Relaxed structures: P6/mmm NdGa2(0001) on Ama2 Sr2GeSe4(010)

10 cells of NdGa2(0001) on 2 of Sr2GeSe4(010), with [1-100] along [001]; the film is strained by +1.5% and −2.7% in the plane and +1.0% along its normal. The learned potential PET-MAD placed the film on the substrate, for up to three pairs of terminations. DFT then relaxed up to 6 Å on each side of the interface, with the rest of the substrate held and the rest of the film rigid, and the same atoms of each slab alone.

The interface (60 Ga, 16 Ge, 30 Nd, 64 Se and 32 Sr atoms), relaxed in r2SCAN+rVV10:
202
Lattice="7.4389 0 0 0 20.5888 0 0 0 46.08" pbc="T T F"
Sr 0.286 0.104 6.512
Sr 0.286 10.398 6.512
Se 5.981 2.559 6.629
Se 1.189 7.544 6.587
Se 5.981 12.854 6.629
Se 1.189 17.838 6.587
Sr 3.903 7.481 8.028
Sr 3.903 17.776 8.028
Se 2.924 4.494 8.127
Se 2.924 14.788 8.127
Se 2.708 0.74 8.174
Ge 4.27 2.562 8.223
Se 2.708 11.035 8.174
Ge 4.27 12.856 8.223
Ge 0.185 7.567 8.745
Ge 0.185 17.861 8.745
Se 6.202 9.454 8.846
Se 6.202 19.748 8.846
Se 6.27 5.707 8.995
Se 6.27 16.001 8.995
Sr 0.462 3.074 9.16
Sr 0.462 13.368 9.16
Se 5.234 2.413 10.392
Se 1.916 7.646 10.393
Se 5.234 12.708 10.392
Se 1.916 17.941 10.393
Sr 3.89 5.057 11.201
Sr 3.647 10.262 11.16
Sr 3.89 15.351 11.201
Sr 3.647 20.556 11.16
Se 1.979 2.574 11.896
Se 1.979 12.868 11.896
Se 5.119 7.721 11.958
Se 5.119 18.015 11.958
Sr 0.406 7.721 13.175
Sr 0.406 18.015 13.175
Se 6.375 0.625 13.46
Ge 0.275 2.574 13.543
Se 6.375 4.522 13.46
Se 6.375 10.92 13.46
Ge 0.275 12.868 13.543
Se 6.375 14.816 13.46
Se 2.655 5.773 14.139
Ge 3.994 7.721 14.055
Se 2.655 9.669 14.139
Se 2.655 16.067 14.139
Ge 3.994 18.015 14.055
Se 2.655 19.963 14.139
Sr 4.126 2.574 14.423
Sr 4.126 12.868 14.423
Se 1.399 2.574 15.64
Se 1.399 12.868 15.64
Se 5.699 7.721 15.703
Se 5.699 18.015 15.703
Sr 0.002 0 16.439
Sr 0.002 5.147 16.439
Sr 0.002 10.294 16.439
Sr 0.002 15.442 16.439
Se 5.699 2.574 17.176
Se 1.399 7.721 17.238
Se 5.699 12.868 17.176
Se 1.399 18.015 17.238
Sr 4.126 7.721 18.455
Sr 4.126 18.015 18.455
Se 2.655 0.625 18.739
Se 2.655 4.522 18.739
Se 2.655 10.92 18.739
Se 2.655 14.816 18.739
Ge 3.994 2.574 18.823
Ge 3.994 12.868 18.823
Ge 0.275 7.721 19.335
Ge 0.275 18.015 19.335
Se 6.375 5.773 19.419
Se 6.375 9.669 19.419
Se 6.375 16.067 19.419
Se 6.375 19.963 19.419
Sr 0.406 2.574 19.703
Sr 0.406 12.868 19.703
Se 5.119 2.574 20.92
Se 5.119 12.868 20.92
Se 1.979 7.721 20.982
Se 1.979 18.015 20.982
Sr 3.892 10.248 21.722
Sr 3.634 15.353 21.719
Sr 3.736 0.007 21.751
Sr 3.623 5.046 21.836
Se 1.833 2.508 22.486
Se 1.98 12.775 22.479
Se 5.236 7.549 22.611
Se 5.059 17.884 22.558
Sr 0.414 18.038 23.625
Se 6.363 0.195 23.726
Sr 0.483 8.393 23.712
Se 6.19 10.969 23.939
Se 6.294 14.771 23.853
Ge 0.077 2.179 24.019
Ge 0.179 12.802 24.001
Se 5.85 3.858 24.233
Se 2.497 6.053 24.645
Ge 4.05 7.834 24.64
Se 2.656 15.946 24.735
Ge 4.013 17.882 24.683
Se 2.897 9.85 24.787
Se 2.619 19.757 24.816
Sr 4.175 12.86 25.392
Sr 4.358 1.512 25.723
Se 1.383 2.246 26.16
Se 1.285 12.593 26.182
Sr 0.175 5.075 26.282
Se 5.794 7.676 26.338
Se 5.84 18.145 26.287
Sr 0.102 15.43 26.478
Ga 1.016 0.937 28.344
Ga 4.791 19.433 28.491
Ga 6.037 9.166 28.596
Ga 4.762 11.214 28.58
Ga 5.972 13.249 28.625
Ga 2.299 19.431 28.557
Ga 6 0.939 28.694
Ga 4.803 2.997 28.702
Ga 2.282 7.048 28.734
Ga 4.78 7.025 28.654
Ga 1.082 9.126 28.748
Ga 2.344 11.173 28.701
Ga 1.045 13.249 28.706
Ga 4.752 15.266 28.685
Ga 6.048 17.339 28.808
Ga 2.33 2.991 28.898
Ga 2.341 15.328 28.898
Ga 1.094 17.383 28.93
Ga 6.058 4.973 29.106
Ga 1.077 5.031 29.236
Nd 3.552 0.873 30.635
Nd 3.584 9.129 30.632
Nd 7.233 11.21 30.642
Nd 7.268 19.501 30.625
Nd 7.273 2.837 30.741
Nd 7.224 7.178 30.708
Nd 3.543 13.215 30.726
Nd 7.238 15.262 30.691
Nd 3.589 17.418 30.668
Nd 3.593 5.031 30.752
Ga 1.057 0.897 32.84
Ga 6.039 0.899 32.839
Ga 2.319 2.958 32.839
Ga 4.776 2.956 32.84
Ga 1.057 5.015 32.84
Ga 6.039 5.017 32.839
Ga 2.319 7.075 32.839
Ga 4.776 7.073 32.84
Ga 1.057 9.132 32.84
Ga 6.039 9.134 32.839
Ga 2.319 11.193 32.839
Ga 4.776 11.191 32.84
Ga 1.057 13.25 32.84
Ga 6.039 13.252 32.839
Ga 2.319 15.311 32.839
Ga 4.776 15.309 32.84
Ga 1.057 17.368 32.84
Ga 6.039 17.37 32.839
Ga 2.319 19.429 32.839
Ga 4.776 19.427 32.84
Nd 3.554 0.899 35.071
Nd 7.273 2.958 35.071
Nd 3.554 5.017 35.071
Nd 7.273 7.076 35.071
Nd 3.554 9.135 35.071
Nd 7.273 11.194 35.071
Nd 3.554 13.253 35.071
Nd 7.273 15.311 35.071
Nd 3.554 17.37 35.071
Nd 7.273 19.429 35.071
Ga 1.055 0.896 37.432
Ga 6.041 0.896 37.392
Ga 2.321 2.954 37.392
Ga 4.775 2.955 37.432
Ga 1.055 5.014 37.432
Ga 6.041 5.013 37.392
Ga 2.321 7.072 37.392
Ga 4.775 7.072 37.432
Ga 1.055 9.131 37.432
Ga 6.041 9.131 37.392
Ga 2.321 11.19 37.392
Ga 4.775 11.19 37.432
Ga 1.055 13.249 37.432
Ga 6.041 13.249 37.392
Ga 2.321 15.308 37.392
Ga 4.775 15.308 37.432
Ga 1.055 17.367 37.432
Ga 6.041 17.367 37.392
Ga 2.321 19.426 37.392
Ga 4.775 19.426 37.432
Nd 3.542 0.899 39.406
Nd 7.261 2.958 39.406
Nd 3.542 5.017 39.406
Nd 7.261 7.076 39.406
Nd 3.542 9.135 39.406
Nd 7.261 11.194 39.406
Nd 3.542 13.253 39.406
Nd 7.261 15.312 39.406
Nd 3.542 17.37 39.406
Nd 7.261 19.429 39.406

The strained slab of P6/mmm NdGa2(0001) alone (60 Ga and 30 Nd atoms), relaxed in r2SCAN+rVV10:
90
Lattice="7.4389 0 0 0 20.5888 0 0 0 24" pbc="T T F"
Ga 1.075 0.87 6.761
Ga 6.038 0.87 6.762
Ga 2.319 2.929 6.762
Ga 4.795 2.929 6.761
Ga 1.075 4.988 6.762
Ga 6.038 4.988 6.763
Ga 2.319 7.047 6.763
Ga 4.794 7.047 6.762
Ga 1.075 9.106 6.761
Ga 6.038 9.106 6.763
Ga 2.319 11.165 6.762
Ga 4.795 11.165 6.761
Ga 1.075 13.224 6.761
Ga 6.038 13.224 6.762
Ga 2.319 15.283 6.763
Ga 4.794 15.282 6.762
Ga 1.075 17.341 6.762
Ga 6.038 17.341 6.764
Ga 2.319 19.4 6.763
Ga 4.794 19.4 6.762
Nd 3.557 0.871 8.64
Nd 7.276 2.929 8.64
Nd 3.557 4.988 8.64
Nd 7.276 7.047 8.64
Nd 3.557 9.107 8.64
Nd 7.276 11.165 8.64
Nd 3.557 13.223 8.64
Nd 7.276 15.282 8.64
Nd 3.557 17.342 8.64
Nd 7.276 19.401 8.64
Ga 1.064 0.87 10.831
Ga 6.046 0.872 10.829
Ga 2.327 2.931 10.829
Ga 4.784 2.929 10.831
Ga 1.064 4.987 10.831
Ga 6.046 4.99 10.829
Ga 2.327 7.048 10.829
Ga 4.784 7.046 10.831
Ga 1.064 9.105 10.831
Ga 6.046 9.107 10.829
Ga 2.327 11.166 10.829
Ga 4.784 11.164 10.831
Ga 1.064 13.223 10.831
Ga 6.046 13.225 10.829
Ga 2.327 15.284 10.829
Ga 4.784 15.282 10.831
Ga 1.064 17.341 10.831
Ga 6.046 17.343 10.829
Ga 2.327 19.402 10.829
Ga 4.784 19.4 10.831
Nd 3.561 0.872 13.061
Nd 7.281 2.931 13.061
Nd 3.561 4.99 13.061
Nd 7.281 7.049 13.061
Nd 3.561 9.108 13.061
Nd 7.281 11.167 13.061
Nd 3.561 13.225 13.061
Nd 7.281 15.284 13.061
Nd 3.561 17.343 13.061
Nd 7.281 19.402 13.061
Ga 1.063 0.869 15.423
Ga 6.048 0.869 15.383
Ga 2.329 2.927 15.383
Ga 4.782 2.928 15.423
Ga 1.063 4.986 15.423
Ga 6.048 4.986 15.383
Ga 2.329 7.045 15.383
Ga 4.782 7.045 15.423
Ga 1.063 9.104 15.423
Ga 6.048 9.104 15.383
Ga 2.329 11.163 15.383
Ga 4.782 11.163 15.423
Ga 1.063 13.222 15.423
Ga 6.048 13.222 15.383
Ga 2.329 15.281 15.383
Ga 4.782 15.281 15.423
Ga 1.063 17.34 15.423
Ga 6.048 17.34 15.383
Ga 2.329 19.398 15.383
Ga 4.782 19.399 15.423
Nd 3.549 0.872 17.396
Nd 7.269 2.931 17.396
Nd 3.549 4.99 17.396
Nd 7.269 7.049 17.396
Nd 3.549 9.108 17.396
Nd 7.269 11.167 17.396
Nd 3.549 13.226 17.396
Nd 7.269 15.284 17.396
Nd 3.549 17.343 17.396
Nd 7.269 19.402 17.396
